Relaxed surfaces of CaLiZn (C2/m)

Miller indices refer to the conventional cell with roughly a = 10.9 Å, b = 4.7 Å, c = 7.5 Å, beta = 133.3°. A slab's termination, or an adsorbate's site, needn't be the most stable one. Unless it was free, the lattice is the bulk crystal's, which may come from another functional.

A (001) slab (6 Ca, 6 Li and 6 Zn atoms), relaxed in r2SCAN:
18
Lattice="4.7931 0 0 -2.3965 5.3515 0 0 0 29.2292" pbc="T T F"
Ca 0 4.362 7.613
Li 2.397 2.23 8.027
Zn 0 1.021 8.522
Zn 2.397 4.22 9.766
Li 0 2.954 10.401
Ca 2.397 0.879 10.832
Ca 2.397 4.16 12.961
Li 0 2.091 13.374
Zn 2.397 0.856 13.978
Zn 0 4.06 15.251
Li 2.397 2.825 15.856
Ca 0 0.756 16.268
Ca 0 4.037 18.397
Li 2.397 1.962 18.828
Zn 0 0.697 19.463
Zn 2.397 3.895 20.707
Li 0 2.686 21.202
Ca 2.397 0.554 21.616

A (20-1) slab (6 Ca, 6 Li and 6 Zn atoms), relaxed in r2SCAN:
18
Lattice="4.7931 0 0 -2.3965 5.4572 0 0 0 30.2855" pbc="T T F"
Li 2.397 3.799 7.454
Ca 0 1.476 8.819
Zn 0 4.646 8.833
Ca 2.397 3.786 10.79
Zn 2.397 0.65 10.873
Li 0 1.302 12.073
Li 0 4.273 12.841
Zn 2.397 4.901 14.068
Ca 2.397 1.727 14.155
Ca 0 3.944 16.13
Zn 0 0.769 16.218
Li 2.397 1.398 17.445
Li 2.397 4.369 18.212
Zn 0 5.021 19.413
Ca 0 1.885 19.495
Zn 2.397 1.024 21.453
Ca 2.397 4.195 21.467
Li 0 1.872 22.831

A (31-1) slab (10 Ca, 10 Li and 10 Zn atoms), relaxed in r2SCAN:
30
Lattice="5.9603 0 0 -2.9717 8.4497 0 0 0 27.4985" pbc="T T F"
Li 4.783 0.696 7.064
Ca -0.336 6.26 7.99
Zn -0.391 3.028 8.248
Li 1.362 0.905 8.646
Ca 2.586 3.937 8.567
Zn 2.661 7.111 8.718
Ca 4.465 1.062 10.442
Li -0.18 4.103 10.559
Zn 1.372 6.239 10.677
Zn 1.534 2.153 11.222
Ca -1.51 7.313 11.405
Li 3.093 4.409 11.659
Li 1.789 7.438 13.049
Zn 0.363 1.277 13.291
Ca 0.457 4.581 13.553
Ca 3.398 2.212 13.946
Zn 3.492 5.517 14.208
Li -0.906 7.805 14.449
Li 0.762 2.384 15.84
Ca 2.393 7.93 16.094
Zn 2.32 4.64 16.277
Zn 2.483 0.555 16.822
Li 4.034 2.69 16.939
Ca -0.611 5.732 17.057
Zn -1.778 8.132 18.781
Ca 1.269 2.856 18.932
Li 2.493 5.888 18.853
Zn 4.245 3.765 19.25
Ca 4.19 0.533 19.508
Li -0.928 6.097 20.435

A (201) slab (10 Ca, 10 Li and 10 Zn atoms), relaxed in r2SCAN with the first 10 atoms held:
30
Lattice="4.7931 0 0 2.3965 11.9166 0 0 0 26.713" pbc="T T F"
Ca 4.793 5.541 11.11
Li 2.397 10.439 11.852
Li 2.397 3.879 12.41
Zn 2.397 6.497 13.19
Ca 4.793 8.777 13.152
Zn 4.793 3.064 13.523
Ca 2.397 0.783 13.561
Li 4.793 5.681 14.303
Li 2.397 11.038 14.861
Ca 2.397 4.019 15.603
Li 4.791 1.695 7.409
Ca 2.4 6.325 8.3
Zn 4.799 4.212 8.486
Zn 2.399 0.535 8.739
Ca 2.397 10.371 8.737
Li 2.402 3.148 8.945
Li 4.795 8.528 9.871
Ca 4.795 1.618 10.666
Zn 4.79 11.105 10.794
Zn 2.397 7.829 11.027
Zn 4.792 1.731 15.686
Zn 4.796 10.371 15.919
Ca 2.395 7.942 16.047
Li 2.395 1.033 16.842
Li 4.788 6.413 17.768
Zn 4.791 9.025 17.974
Ca 2.396 11.106 17.976
Zn 2.39 5.348 18.227
Ca 4.789 3.236 18.413
Li 2.399 7.866 19.304
